Relaxed structures from a DFT study of an adatom of Bi on free-standing monolayer phosphorene

They can include metastable forms and reference structures, such as a clean host or a free molecule. Learned potentials proposed many of the starting structures, and made any amorphous part.

A slab (BiP144, charge +2, net moment 1 μB), relaxed in r2SCAN+rVV10:
145
Lattice="19.7268 0 0 0 27.5215 0 0 0 18" pbc="T T F"
P 8.26 2.729 7.028
P 1.691 2.765 7.041
P 4.971 2.766 6.988
P 3.332 4.246 6.998
P 6.632 4.221 7.006
P 1.656 7.299 7.044
P 4.955 7.304 7.021
P 8.247 7.297 7.028
P 0.006 8.761 7.039
P 3.303 8.769 7.016
P 6.603 8.769 7.014
P 9.898 8.755 7.029
P 1.643 11.881 7.021
P 4.932 11.883 7.013
P 8.221 11.882 7.015
P 11.51 11.882 7.023
P 14.795 11.88 7.032
P 18.081 11.879 7.031
P 9.864 13.349 7.021
P 13.152 13.349 7.029
P 16.437 13.349 7.031
P 3.286 13.352 7.022
P 6.576 13.351 7.018
P 19.724 13.351 7.028
P 1.633 16.468 7.045
P 4.915 16.477 7.049
P 8.194 16.484 7.047
P 11.478 16.474 7.042
P 14.769 16.461 7.042
P 18.064 16.461 7.04
P 14.74 21.005 7.041
P 18.034 20.979 7.03
P 16.398 22.46 7.023
P 1.653 25.673 7.05
P 11.551 2.692 7.09
P 13.207 4.145 7.108
P 0.007 4.186 7.09
P 9.922 4.177 7.055
P 11.537 7.281 7.055
P 14.822 7.274 7.078
P 18.096 7.284 7.077
P 13.18 8.744 7.051
P 16.454 8.751 7.057
P 3.271 17.944 7.075
P 9.838 17.947 7.061
P 13.126 17.933 7.054
P 16.415 17.926 7.053
P 19.709 17.931 7.063
P 6.55 17.953 7.07
P 1.631 21.038 7.098
P 4.887 21.102 7.144
P 8.168 21.081 7.105
P 11.455 21.05 7.074
P 9.825 22.534 7.096
P 13.115 22.498 7.056
P 19.673 22.459 7.061
P 6.535 22.562 7.14
P 4.928 25.649 7.091
P 8.22 25.639 7.089
P 11.509 25.638 7.086
P 14.792 25.629 7.085
P 18.067 25.611 7.113
P 3.3 27.135 7.093
P 6.581 27.116 7.061
P 9.867 27.107 7.077
P 13.155 27.106 7.102
P 16.442 27.097 7.111
P 19.713 27.074 7.055
P 14.838 2.663 7.153
P 18.137 2.673 7.173
P 16.483 4.123 7.153
P 3.23 22.551 7.164
P 0.119 0.495 9.081
P 6.588 0.466 9.133
P 8.241 1.915 9.127
P 1.741 1.999 9.147
P 4.98 1.966 9.088
P 3.326 5.028 9.103
P 6.607 5.021 9.107
P 9.887 5.008 9.145
P 1.683 6.498 9.141
P 4.969 6.495 9.117
P 8.25 6.483 9.124
P 0.012 9.597 9.123
P 3.3 9.592 9.106
P 6.588 9.592 9.105
P 9.874 9.592 9.116
P 13.162 9.595 9.134
P 16.449 9.598 9.139
P 1.657 11.063 9.112
P 4.943 11.059 9.104
P 8.231 11.058 9.107
P 11.516 11.058 9.116
P 14.802 11.064 9.127
P 18.093 11.066 9.125
P 3.281 14.16 9.118
P 6.567 14.161 9.116
P 9.85 14.167 9.116
P 13.136 14.166 9.123
P 16.428 14.165 9.125
P 19.718 14.162 9.122
P 1.636 15.629 9.128
P 4.923 15.628 9.129
P 8.205 15.631 9.129
P 11.492 15.633 9.128
P 14.781 15.631 9.131
P 18.073 15.632 9.128
P 14.762 20.205 9.143
P 18.047 20.198 9.135
P 16.393 23.265 9.121
P 1.531 24.735 9.078
P 16.451 0.343 9.225
P 9.864 0.427 9.164
P 13.154 0.382 9.207
P 3.348 0.489 9.168
P 14.816 1.838 9.246
P 11.526 1.873 9.186
P 0.04 5.029 9.169
P 13.179 5.001 9.188
P 16.474 5.012 9.218
P 11.534 6.47 9.154
P 14.82 6.472 9.18
P 18.113 6.489 9.18
P 3.262 18.737 9.179
P 13.116 18.743 9.151
P 16.402 18.731 9.151
P 19.693 18.729 9.162
P 6.549 18.755 9.173
P 9.832 18.757 9.161
P 1.61 20.198 9.178
P 4.898 20.216 9.21
P 8.189 20.226 9.185
P 11.478 20.219 9.164
P 19.635 23.232 9.164
P 13.127 23.316 9.153
P 6.553 23.391 9.232
P 9.84 23.357 9.19
P 18.027 24.743 9.191
P 8.212 24.849 9.196
P 11.502 24.804 9.175
P 14.782 24.764 9.16
P 4.921 24.887 9.207
P 18.09 1.836 9.294
P 3.286 23.392 9.283
Bi 0.834 26.378 11.012

A slab (BiP144, charge +1), relaxed in r2SCAN+rVV10:
145
Lattice="19.7268 0 0 0 27.5215 0 0 0 18" pbc="T T F"
P 8.261 2.73 7.039
P 1.699 2.773 7.047
P 4.979 2.78 6.997
P 6.642 4.235 7.016
P 3.336 4.257 7.014
P 14.728 20.991 7.029
P 18.035 20.969 7.026
P 16.392 22.446 7.006
P 13.109 22.496 7.05
P 19.715 27.073 7.048
P 11.552 2.694 7.09
P 14.838 2.665 7.144
P 16.485 4.127 7.148
P 0.013 4.193 7.092
P 9.922 4.182 7.063
P 13.207 4.15 7.107
P 1.661 7.306 7.074
P 4.959 7.311 7.057
P 8.251 7.303 7.06
P 11.536 7.288 7.078
P 14.821 7.28 7.094
P 18.098 7.291 7.095
P 0.009 8.767 7.071
P 3.306 8.775 7.058
P 6.607 8.777 7.056
P 9.898 8.767 7.067
P 13.18 8.754 7.079
P 16.455 8.758 7.082
P 1.645 11.881 7.07
P 4.935 11.882 7.069
P 8.222 11.881 7.07
P 11.507 11.879 7.072
P 14.793 11.879 7.073
P 18.082 11.88 7.073
P -0.001 13.349 7.072
P 13.149 13.35 7.072
P 16.436 13.349 7.071
P 3.289 13.351 7.075
P 6.578 13.352 7.076
P 9.863 13.351 7.074
P 1.634 16.463 7.081
P 4.916 16.471 7.093
P 8.191 16.476 7.09
P 11.473 16.462 7.077
P 14.763 16.452 7.066
P 18.064 16.454 7.067
P 3.273 17.938 7.107
P 6.55 17.949 7.106
P 9.834 17.942 7.09
P 13.12 17.926 7.072
P 16.412 17.918 7.068
P 19.71 17.924 7.085
P 1.63 21.033 7.104
P 11.449 21.045 7.076
P 8.164 21.076 7.121
P 9.819 22.533 7.101
P 19.671 22.453 7.057
P 8.216 25.641 7.096
P 11.505 25.635 7.079
P 14.791 25.626 7.072
P 18.068 25.61 7.091
P 1.655 25.674 7.05
P 4.929 25.651 7.099
P 3.303 27.137 7.089
P 6.58 27.12 7.07
P 9.865 27.111 7.077
P 13.154 27.105 7.093
P 16.442 27.096 7.096
P 18.142 2.678 7.166
P 4.886 21.099 7.162
P 3.229 22.547 7.175
P 6.533 22.561 7.154
P 0.12 0.492 9.074
P 6.587 0.472 9.14
P 8.246 1.915 9.134
P 1.744 1.995 9.148
P 4.981 1.975 9.089
P 3.329 5.027 9.122
P 6.612 5.015 9.122
P 4.974 6.492 9.145
P 8.257 6.48 9.15
P 3.301 9.588 9.15
P 14.759 20.212 9.135
P 18.041 20.201 9.134
P 13.124 23.315 9.143
P 16.39 23.255 9.097
P 1.524 24.739 9.078
P 14.784 24.759 9.145
P 16.455 0.341 9.211
P 9.869 0.423 9.163
P 13.158 0.379 9.196
P 3.356 0.491 9.163
P 14.82 1.837 9.232
P 11.531 1.874 9.182
P 0.039 5.023 9.175
P 9.893 5.001 9.155
P 13.181 4.994 9.19
P 16.474 5.005 9.216
P 1.682 6.493 9.165
P 11.538 6.467 9.17
P 14.822 6.467 9.19
P 18.112 6.482 9.191
P 0.01 9.592 9.158
P 6.591 9.586 9.151
P 9.878 9.586 9.158
P 13.164 9.588 9.166
P 16.448 9.593 9.167
P 1.655 11.058 9.158
P 4.945 11.056 9.156
P 8.233 11.056 9.159
P 11.519 11.058 9.162
P 14.803 11.061 9.164
P 18.091 11.061 9.163
P 3.279 14.164 9.167
P 6.568 14.164 9.17
P 9.851 14.167 9.167
P 13.137 14.169 9.163
P 16.425 14.169 9.16
P 19.715 14.167 9.162
P 1.634 15.633 9.166
P 4.922 15.632 9.176
P 8.207 15.637 9.175
P 11.492 15.639 9.166
P 14.78 15.639 9.158
P 18.07 15.637 9.157
P 3.258 18.745 9.204
P 13.114 18.747 9.163
P 16.396 18.735 9.157
P 19.688 18.734 9.177
P 6.548 18.76 9.203
P 9.833 18.76 9.183
P 1.605 20.204 9.187
P 4.896 20.223 9.23
P 8.189 20.233 9.203
P 11.478 20.227 9.169
P 19.626 23.235 9.155
P 6.551 23.394 9.241
P 9.84 23.357 9.191
P 18.015 24.739 9.167
P 11.502 24.808 9.168
P 4.915 24.89 9.215
P 8.213 24.852 9.201
P 18.092 1.835 9.282
P 3.278 23.395 9.289
Bi 0.822 26.378 11.003

A slab (BiP144, charge +1, net moment 2 μB), relaxed in r2SCAN+rVV10:
145
Lattice="19.7268 0 0 0 27.5215 0 0 0 18" pbc="T T F"
P 4.935 2.728 6.946
P 8.219 2.711 6.947
P 11.507 2.706 6.948
P 14.795 2.711 6.947
P 18.08 2.728 6.946
P 6.585 4.194 6.948
P 16.43 4.194 6.948
P 1.644 21.01 6.937
P 4.95 21.024 6.942
P 18.065 21.024 6.942
P 3.292 22.478 6.925
P 19.723 22.478 6.925
P 4.935 25.636 6.946
P 8.22 25.636 6.947
P 11.507 25.636 6.945
P 14.795 25.636 6.947
P 18.08 25.636 6.946
P 1.644 25.689 6.9
P 6.577 27.11 6.947
P 9.864 27.109 6.942
P 13.151 27.109 6.942
P 16.437 27.111 6.947
P 1.644 2.73 6.961
P 3.29 4.197 6.953
P 9.865 4.179 6.951
P 13.149 4.179 6.951
P 19.724 4.197 6.953
P 1.644 7.305 6.975
P 4.933 7.303 6.973
P 8.221 7.3 6.971
P 11.507 7.298 6.97
P 14.793 7.3 6.971
P 18.081 7.303 6.973
P -0.001 8.773 6.976
P 3.289 8.773 6.976
P 6.579 8.771 6.977
P 9.865 8.77 6.977
P 13.149 8.77 6.977
P 16.436 8.771 6.977
P 1.644 11.879 6.989
P 4.934 11.879 6.99
P 8.222 11.88 6.99
P 11.507 11.88 6.99
P 14.793 11.88 6.99
P 18.081 11.879 6.989
P -0.001 13.347 6.991
P 3.289 13.347 6.991
P 6.578 13.349 6.991
P 16.437 13.349 6.991
P 9.864 13.35 6.991
P 13.15 13.35 6.991
P 1.644 16.449 6.974
P 4.937 16.452 6.978
P 8.224 16.459 6.981
P 11.507 16.462 6.983
P 14.791 16.459 6.981
P 18.077 16.452 6.978
P -0.002 17.917 6.974
P 3.29 17.917 6.974
P 6.578 17.925 6.976
P 9.864 17.932 6.977
P 13.15 17.932 6.977
P 16.436 17.925 6.976
P 8.225 21.049 6.959
P 14.789 21.049 6.958
P 11.507 21.052 6.96
P 6.578 22.515 6.954
P 9.865 22.524 6.956
P 13.15 22.524 6.956
P 16.437 22.515 6.953
P 3.306 27.122 6.959
P 19.709 27.122 6.959
P 1.644 24.671 8.89
P 6.577 0.416 9.038
P 9.864 0.409 9.034
P 13.151 0.409 9.034
P 16.438 0.416 9.038
P 3.295 0.457 9.033
P 19.719 0.457 9.033
P 4.955 1.912 9.041
P 8.223 1.883 9.037
P 11.507 1.88 9.038
P 14.791 1.883 9.037
P 18.06 1.912 9.041
P -0.001 5.008 9.046
P 3.289 5.008 9.046
P 6.578 5.001 9.044
P 9.864 4.993 9.046
P 13.151 4.993 9.046
P 16.436 5.001 9.045
P 1.644 20.213 9.035
P 4.932 20.22 9.04
P 18.082 20.22 9.04
P 3.339 23.276 9.032
P 6.583 23.341 9.047
P 9.865 23.349 9.046
P 13.149 23.349 9.046
P 16.431 23.341 9.047
P 19.675 23.276 9.032
P 4.935 24.81 9.036
P 8.221 24.821 9.042
P 11.507 24.823 9.041
P 14.794 24.821 9.041
P 18.08 24.81 9.036
P 1.644 1.923 9.057
P 1.644 6.476 9.062
P 4.936 6.473 9.059
P 8.224 6.468 9.057
P 11.507 6.463 9.055
P 14.79 6.468 9.057
P 18.078 6.473 9.059
P -0.001 9.585 9.069
P 3.289 9.585 9.069
P 6.577 9.583 9.071
P 9.864 9.582 9.071
P 13.15 9.582 9.071
P 16.437 9.583 9.071
P 1.644 11.054 9.077
P 4.934 11.054 9.077
P 8.221 11.053 9.078
P 11.507 11.053 9.078
P 14.793 11.053 9.078
P 18.081 11.054 9.077
P -0.001 14.172 9.079
P 3.289 14.172 9.079
P 6.578 14.173 9.08
P 9.865 14.175 9.08
P 13.15 14.175 9.081
P 16.436 14.173 9.08
P 1.644 15.64 9.069
P 4.933 15.641 9.071
P 8.221 15.644 9.075
P 11.507 15.646 9.076
P 14.794 15.644 9.075
P 18.081 15.641 9.072
P 3.291 18.748 9.058
P 19.724 18.748 9.058
P 6.581 18.758 9.062
P 9.865 18.766 9.063
P 13.149 18.766 9.063
P 16.433 18.758 9.062
P 8.22 20.234 9.053
P 11.507 20.238 9.055
P 14.794 20.234 9.053
Bi 1.643 26.045 11.1

A slab (BiP144, net moment 1 μB), relaxed in r2SCAN+rVV10:
145
Lattice="19.7268 0 0 0 27.5215 0 0 0 18" pbc="T T F"
P 3.298 8.776 6.95
P 6.593 8.78 6.949
P 1.645 11.883 6.948
P 4.933 11.882 6.947
P 8.221 11.882 6.947
P 11.509 11.881 6.948
P 14.797 11.881 6.95
P 0 13.352 6.949
P 3.289 13.352 6.947
P 6.577 13.352 6.948
P 9.865 13.35 6.948
P 13.152 13.351 6.948
P 16.439 13.352 6.949
P 4.953 2.75 6.992
P 8.233 2.714 7.01
P 11.523 2.694 7.031
P 1.684 2.755 7.02
P 0.01 4.198 7.004
P 3.323 4.237 6.962
P 6.611 4.209 6.972
P 9.887 4.172 6.996
P 13.17 4.16 7.015
P 16.439 4.188 7.013
P 1.653 7.306 6.966
P 4.948 7.311 6.958
P 8.235 7.306 6.959
P 11.519 7.299 6.965
P 14.803 7.297 6.974
P 18.089 7.302 6.972
P 0.005 8.773 6.954
P 9.879 8.774 6.954
P 13.161 8.769 6.959
P 16.443 8.77 6.96
P 18.083 11.882 6.95
P 1.637 16.464 6.962
P 4.926 16.463 6.961
P 8.211 16.458 6.957
P 11.494 16.456 6.955
P 14.784 16.456 6.954
P 18.077 16.462 6.96
P 3.282 17.934 6.975
P 6.569 17.933 6.973
P 9.853 17.929 6.964
P 13.138 17.925 6.962
P 16.428 17.928 6.966
P 19.72 17.934 6.978
P 4.93 21.025 7.006
P 14.762 21.012 6.975
P 18.07 21.024 7.003
P 1.626 21.052 7.032
P 8.199 21.063 7.009
P 11.484 21.054 6.994
P 6.55 22.525 7.043
P 9.845 22.53 7.025
P 13.138 22.509 7.009
P 16.414 22.481 7.004
P 14.816 2.693 7.054
P 18.093 2.725 7.054
P 3.283 22.505 7.058
P 19.7 22.517 7.091
P 4.903 25.645 7.132
P 8.2 25.645 7.073
P 11.507 25.642 7.061
P 14.807 25.635 7.097
P 6.551 27.113 7.087
P 9.855 27.109 7.061
P 13.162 27.106 7.079
P 16.46 27.097 7.136
P 19.723 27.068 7.134
P 1.637 25.644 7.227
P 18.083 25.615 7.212
P 3.265 27.116 7.185
P 0.006 9.599 9.042
P 3.294 9.599 9.039
P 6.584 9.599 9.039
P 9.871 9.599 9.042
P 13.156 9.599 9.045
P 16.444 9.6 9.046
P 1.65 11.067 9.039
P 4.938 11.067 9.038
P 8.227 11.068 9.039
P 11.513 11.069 9.04
P 14.799 11.068 9.043
P 18.088 11.068 9.042
P 3.285 14.164 9.041
P 6.573 14.163 9.041
P 9.86 14.16 9.04
P 13.147 14.164 9.039
P 16.435 14.166 9.041
P 19.723 14.165 9.042
P 1.641 15.633 9.048
P 4.929 15.632 9.047
P 8.217 15.631 9.044
P 11.501 15.632 9.043
P 14.789 15.634 9.043
P 18.078 15.634 9.047
P 9.858 0.435 9.14
P 0.05 0.575 9.116
P 8.227 1.92 9.113
P 11.511 1.897 9.131
P 1.705 2.044 9.145
P 4.952 1.979 9.101
P 0.017 5.042 9.082
P 3.311 5.047 9.054
P 6.594 5.037 9.06
P 9.875 5.026 9.074
P 13.162 5.024 9.088
P 16.45 5.038 9.089
P 1.662 6.511 9.064
P 4.955 6.512 9.054
P 8.238 6.502 9.055
P 11.519 6.493 9.062
P 14.8 6.5 9.073
P 18.095 6.506 9.071
P 3.278 18.726 9.076
P 6.571 18.726 9.072
P 9.852 18.735 9.06
P 13.132 18.727 9.057
P 16.418 18.722 9.064
P 19.712 18.724 9.08
P 1.632 20.192 9.104
P 4.925 20.191 9.088
P 8.208 20.203 9.084
P 11.494 20.202 9.072
P 14.776 20.193 9.064
P 18.062 20.188 9.085
P 16.404 23.245 9.109
P 6.562 23.32 9.149
P 9.851 23.328 9.124
P 13.134 23.305 9.112
P 11.503 24.789 9.137
P 13.156 0.425 9.161
P 16.452 0.434 9.21
P 3.303 0.505 9.239
P 6.564 0.476 9.151
P 14.799 1.903 9.161
P 18.051 1.968 9.181
P 19.673 23.219 9.223
P 3.299 23.259 9.174
P 14.794 24.749 9.159
P 4.907 24.78 9.204
P 8.204 24.797 9.152
P 1.589 24.713 9.266
P 18.043 24.729 9.285
Bi 0.596 26.538 11.053

A slab (BiP144, net moment 3 μB), relaxed in r2SCAN+rVV10:
145
Lattice="19.7268 0 0 0 27.5215 0 0 0 18" pbc="T T F"
P 0.004 27.082 6.426
P 1.645 2.686 6.535
P 18.088 2.688 6.529
P 0.004 4.159 6.544
P 1.651 25.623 6.498
P 4.937 25.634 6.534
P 8.224 25.629 6.545
P 11.51 25.629 6.545
P 14.797 25.634 6.534
P 18.083 25.623 6.498
P 3.289 27.102 6.528
P 6.583 27.102 6.541
P 9.867 27.099 6.546
P 13.152 27.102 6.541
P 16.445 27.102 6.528
P 4.935 2.69 6.552
P 8.224 2.694 6.554
P 11.51 2.694 6.554
P 14.799 2.69 6.551
P 3.29 4.157 6.552
P 6.578 4.161 6.56
P 9.867 4.165 6.561
P 13.156 4.161 6.559
P 16.444 4.158 6.55
P 1.647 7.279 6.574
P 4.934 7.28 6.576
P 8.222 7.28 6.577
P 11.511 7.281 6.577
P 14.8 7.28 6.575
P 18.087 7.28 6.574
P 0.004 8.75 6.582
P 3.29 8.749 6.583
P 6.578 8.75 6.584
P 9.867 8.75 6.584
P 13.156 8.75 6.584
P 16.444 8.749 6.583
P 1.647 11.868 6.594
P 4.935 11.868 6.595
P 8.223 11.868 6.595
P 11.511 11.868 6.595
P 14.799 11.868 6.594
P 18.087 11.868 6.594
P 0.004 13.338 6.596
P 3.291 13.338 6.597
P 6.579 13.337 6.597
P 9.867 13.337 6.597
P 13.155 13.337 6.597
P 16.443 13.338 6.597
P 1.647 16.455 6.594
P 4.935 16.455 6.595
P 8.223 16.455 6.595
P 11.511 16.455 6.595
P 14.799 16.455 6.595
P 18.087 16.455 6.594
P 0.004 17.924 6.588
P 3.291 17.924 6.589
P 6.578 17.924 6.59
P 9.867 17.924 6.591
P 13.156 17.924 6.59
P 16.443 17.924 6.589
P 1.647 21.042 6.57
P 4.932 21.042 6.574
P 8.222 21.039 6.573
P 11.512 21.039 6.573
P 14.802 21.042 6.574
P 18.087 21.042 6.57
P 0.004 22.511 6.555
P 3.289 22.512 6.559
P 6.578 22.51 6.562
P 9.867 22.508 6.563
P 13.156 22.51 6.562
P 16.445 22.512 6.559
P 0.003 0.377 8.576
P 3.287 0.384 8.627
P 6.579 0.394 8.634
P 9.867 0.397 8.637
P 13.155 0.395 8.634
P 16.447 0.385 8.627
P 1.644 1.86 8.631
P 4.93 1.857 8.638
P 8.222 1.865 8.641
P 11.512 1.866 8.641
P 14.804 1.858 8.637
P 18.09 1.861 8.626
P 0.003 4.966 8.645
P 3.288 4.969 8.648
P 16.446 4.969 8.646
P 6.575 23.348 8.645
P 9.867 23.344 8.646
P 13.16 23.349 8.645
P 0.004 23.362 8.638
P 3.281 23.364 8.639
P 16.454 23.364 8.639
P 1.638 24.838 8.612
P 4.934 24.822 8.627
P 8.223 24.814 8.638
P 11.512 24.814 8.638
P 14.801 24.822 8.627
P 18.096 24.838 8.612
P 6.578 4.975 8.653
P 9.867 4.977 8.654
P 13.156 4.975 8.652
P 1.645 6.438 8.658
P 4.931 6.441 8.659
P 8.222 6.446 8.662
P 11.513 6.446 8.661
P 14.803 6.441 8.659
P 18.089 6.438 8.657
P 0.004 9.566 8.675
P 3.291 9.566 8.676
P 6.578 9.566 8.676
P 9.867 9.567 8.676
P 13.156 9.566 8.676
P 16.443 9.566 8.675
P 1.647 11.036 8.681
P 4.934 11.036 8.681
P 8.223 11.036 8.681
P 11.511 11.036 8.681
P 14.8 11.036 8.681
P 18.087 11.036 8.681
P 0.004 14.162 8.686
P 3.291 14.163 8.686
P 6.579 14.163 8.686
P 9.867 14.163 8.686
P 13.155 14.162 8.686
P 16.443 14.163 8.686
P 1.647 15.633 8.685
P 4.935 15.633 8.685
P 8.223 15.633 8.685
P 11.511 15.633 8.685
P 14.799 15.633 8.685
P 18.087 15.633 8.685
P 0.004 18.76 8.674
P 3.29 18.76 8.675
P 6.578 18.759 8.675
P 9.867 18.758 8.675
P 13.156 18.759 8.675
P 16.445 18.76 8.674
P 1.647 20.231 8.666
P 4.934 20.23 8.668
P 8.223 20.228 8.667
P 11.512 20.228 8.667
P 14.801 20.23 8.668
P 18.087 20.231 8.666
Bi 19.658 0.709 11.574

A slab (BiP144, charge +1), relaxed in HSE06:
145
Lattice="19.7035 0 0 0 27.4992 0 0 0 18" pbc="T T F"
P 4.972 2.797 7.04
P 18.016 20.945 7.028
P 14.712 20.966 7.027
P 16.373 22.42 6.99
P 19.649 22.429 7.046
P 13.093 22.469 7.035
P 1.654 25.663 7.05
P 8.252 2.747 7.084
P 11.539 2.709 7.136
P 1.696 2.787 7.095
P 6.634 4.249 7.086
P 9.911 4.197 7.132
P 3.33 4.27 7.087
P 1.633 16.432 7.144
P 11.46 16.432 7.141
P 14.747 16.422 7.129
P 18.043 16.424 7.13
P 3.268 17.908 7.146
P 6.542 17.918 7.146
P 9.823 17.911 7.13
P 13.105 17.895 7.112
P 16.393 17.887 7.108
P 19.687 17.892 7.124
P 1.63 21.011 7.108
P 11.434 21.018 7.073
P 8.154 21.05 7.118
P 6.526 22.536 7.143
P 9.807 22.507 7.088
P 4.924 25.637 7.09
P 8.207 25.628 7.086
P 11.492 25.624 7.069
P 14.772 25.616 7.062
P 18.045 25.597 7.083
P 3.3 27.125 7.094
P 6.573 27.107 7.072
P 9.854 27.099 7.079
P 13.138 27.094 7.096
P 16.421 27.085 7.099
P 19.692 27.061 7.059
P 14.82 2.679 7.19
P 18.12 2.688 7.219
P 16.466 4.139 7.22
P 0.012 4.204 7.167
P 13.192 4.165 7.177
P 1.659 7.308 7.183
P 4.952 7.313 7.167
P 8.241 7.305 7.171
P 11.522 7.29 7.189
P 14.804 7.283 7.205
P 18.078 7.293 7.205
P 0.009 8.768 7.193
P 3.302 8.776 7.179
P 6.599 8.777 7.178
P 9.886 8.767 7.189
P 13.164 8.755 7.202
P 16.436 8.759 7.205
P 1.643 11.863 7.188
P 4.929 11.864 7.188
P 8.212 11.863 7.19
P 11.494 11.862 7.191
P 14.776 11.861 7.192
P 18.061 11.862 7.191
P -0.001 13.33 7.178
P 3.285 13.331 7.181
P 6.57 13.332 7.182
P 9.852 13.332 7.181
P 13.133 13.33 7.179
P 16.417 13.329 7.177
P 4.91 16.441 7.156
P 8.181 16.445 7.153
P 4.879 21.076 7.161
P 3.226 22.528 7.171
P 0.12 0.474 9.084
P 6.58 0.459 9.14
P 4.977 1.962 9.107
P 14.742 20.211 9.13
P 18.02 20.198 9.132
P 16.369 23.234 9.066
P 19.603 23.224 9.129
P 13.108 23.295 9.114
P 1.522 24.723 9.061
P 14.766 24.737 9.117
P 17.988 24.72 9.141
P 11.488 24.786 9.141
P 16.432 0.325 9.21
P 9.857 0.409 9.163
P 13.141 0.364 9.197
P 3.357 0.475 9.164
P 8.238 1.901 9.154
P 11.517 1.858 9.203
P 1.743 1.972 9.17
P 0.04 5.006 9.249
P 3.325 5.009 9.194
P 6.604 4.996 9.193
P 9.881 4.982 9.225
P 4.969 6.473 9.235
P 8.246 6.461 9.239
P 13.122 14.173 9.248
P 16.406 14.173 9.245
P 19.692 14.17 9.247
P 1.632 15.636 9.231
P 4.916 15.635 9.24
P 8.197 15.64 9.239
P 11.479 15.642 9.231
P 14.763 15.642 9.223
P 18.049 15.64 9.222
P 3.254 18.744 9.219
P 13.099 18.747 9.177
P 16.377 18.735 9.172
P 19.664 18.732 9.191
P 6.541 18.759 9.218
P 9.822 18.759 9.198
P 1.602 20.201 9.187
P 4.89 20.221 9.227
P 8.18 20.231 9.198
P 11.464 20.225 9.163
P 9.829 23.337 9.163
P 6.545 23.374 9.214
P 8.205 24.83 9.175
P 4.913 24.869 9.19
P 14.801 1.82 9.253
P 18.07 1.815 9.305
P 13.165 4.976 9.26
P 16.455 4.986 9.289
P 11.524 6.449 9.26
P 14.805 6.449 9.28
P 1.681 6.476 9.253
P 18.091 6.464 9.281
P 0.01 9.585 9.271
P 3.296 9.581 9.262
P 6.583 9.578 9.263
P 9.867 9.578 9.271
P 13.149 9.58 9.279
P 16.429 9.585 9.28
P 4.939 11.049 9.267
P 8.223 11.049 9.27
P 1.654 11.052 9.269
P 11.506 11.05 9.274
P 14.786 11.054 9.276
P 18.071 11.055 9.274
P 3.275 14.167 9.252
P 6.56 14.167 9.254
P 9.84 14.171 9.252
P 3.275 23.378 9.266
Bi 0.82 26.334 11.01

A slab (BiP144, charge +1, net moment 2 μB), relaxed in HSE06:
145
Lattice="19.7035 0 0 0 27.4992 0 0 0 18" pbc="T T F"
P 1.642 2.727 6.925
P 4.928 2.724 6.918
P 8.21 2.706 6.919
P 11.494 2.702 6.919
P 14.777 2.707 6.917
P 18.059 2.723 6.917
P 3.287 4.193 6.919
P 6.576 4.187 6.917
P 9.853 4.174 6.919
P 13.134 4.174 6.918
P 16.411 4.187 6.915
P 19.7 4.193 6.919
P 1.642 7.298 6.933
P 4.927 7.296 6.933
P 8.211 7.292 6.931
P 11.494 7.29 6.93
P 14.776 7.292 6.931
P 18.06 7.296 6.932
P -0.002 8.766 6.933
P 3.285 8.765 6.933
P 6.571 8.763 6.934
P 9.853 8.761 6.934
P 13.134 8.761 6.934
P 16.416 8.763 6.933
P 1.642 11.869 6.942
P 4.928 11.869 6.942
P 8.212 11.87 6.942
P 11.494 11.87 6.942
P 14.776 11.87 6.942
P 18.059 11.869 6.942
P -0.001 13.337 6.943
P 3.285 13.337 6.943
P 6.57 13.338 6.943
P 9.853 13.34 6.943
P 13.135 13.34 6.943
P 16.418 13.338 6.943
P 1.642 16.436 6.932
P 4.931 16.44 6.934
P 8.214 16.447 6.937
P 14.773 16.447 6.937
P 18.056 16.44 6.934
P 11.494 16.451 6.938
P -0.002 17.904 6.932
P 3.285 17.904 6.932
P 6.57 17.913 6.935
P 9.852 17.92 6.936
P 13.135 17.92 6.936
P 16.417 17.913 6.935
P 1.642 20.995 6.907
P 4.943 21.011 6.91
P 8.215 21.033 6.923
P 11.494 21.036 6.924
P 14.772 21.033 6.924
P 18.044 21.01 6.911
P 3.286 22.464 6.896
P 6.57 22.499 6.921
P 9.853 22.507 6.923
P 13.135 22.508 6.924
P 16.417 22.499 6.922
P 19.7 22.463 6.897
P 4.93 25.617 6.916
P 8.211 25.617 6.919
P 11.494 25.615 6.916
P 14.777 25.616 6.918
P 18.057 25.616 6.917
P 1.642 25.673 6.887
P 3.303 27.103 6.929
P 6.57 27.09 6.919
P 9.852 27.089 6.915
P 13.135 27.088 6.914
P 16.417 27.09 6.919
P 19.684 27.103 6.93
P 1.642 24.655 8.867
P 6.569 0.416 8.998
P 9.853 0.408 8.995
P 13.135 0.409 8.994
P 16.418 0.417 8.997
P 3.291 0.458 8.99
P 19.697 0.459 8.99
P 1.642 1.922 9.009
P 4.948 1.912 9.002
P 8.214 1.882 8.998
P 11.494 1.88 8.997
P 14.773 1.883 8.996
P 18.038 1.913 9.001
P -0.001 5.007 8.998
P 3.285 5.007 8.999
P 6.57 5 8.999
P 9.852 4.991 9
P 13.135 4.991 8.999
P 16.417 4.999 8.997
P 1.642 6.475 9.009
P 4.93 6.472 9.008
P 8.214 6.465 9.007
P 11.494 6.461 9.005
P 14.773 6.465 9.006
P 18.057 6.472 9.008
P -0.001 9.579 9.013
P 3.285 9.579 9.013
P 6.569 9.577 9.014
P 9.853 9.576 9.015
P 13.135 9.576 9.015
P 16.418 9.577 9.014
P 1.642 11.047 9.018
P 4.928 11.047 9.018
P 8.212 11.046 9.019
P 11.494 11.046 9.019
P 14.776 11.046 9.019
P 18.059 11.047 9.019
P -0.001 14.158 9.02
P 3.285 14.158 9.02
P 6.57 14.16 9.021
P 9.853 14.162 9.021
P 13.134 14.162 9.021
P 16.417 14.16 9.021
P 1.642 15.626 9.013
P 4.927 15.627 9.015
P 8.211 15.631 9.017
P 11.494 15.633 9.018
P 14.776 15.631 9.017
P 18.06 15.627 9.015
P 3.287 18.73 9.007
P 6.574 18.74 9.011
P 9.854 18.748 9.012
P 13.134 18.748 9.012
P 16.414 18.739 9.011
P 19.7 18.729 9.007
P 1.642 20.194 8.99
P 4.926 20.202 8.993
P 8.21 20.216 9.004
P 11.494 20.22 9.005
P 14.777 20.215 9.005
P 18.061 20.201 8.994
P 3.337 23.259 8.99
P 6.577 23.321 9.003
P 9.854 23.328 9.002
P 13.134 23.329 9.003
P 16.411 23.321 9.004
P 19.651 23.259 8.992
P 4.931 24.79 8.993
P 8.213 24.8 9
P 11.494 24.802 8.999
P 14.775 24.801 9
P 18.057 24.79 8.994
Bi 1.645 25.982 11.113
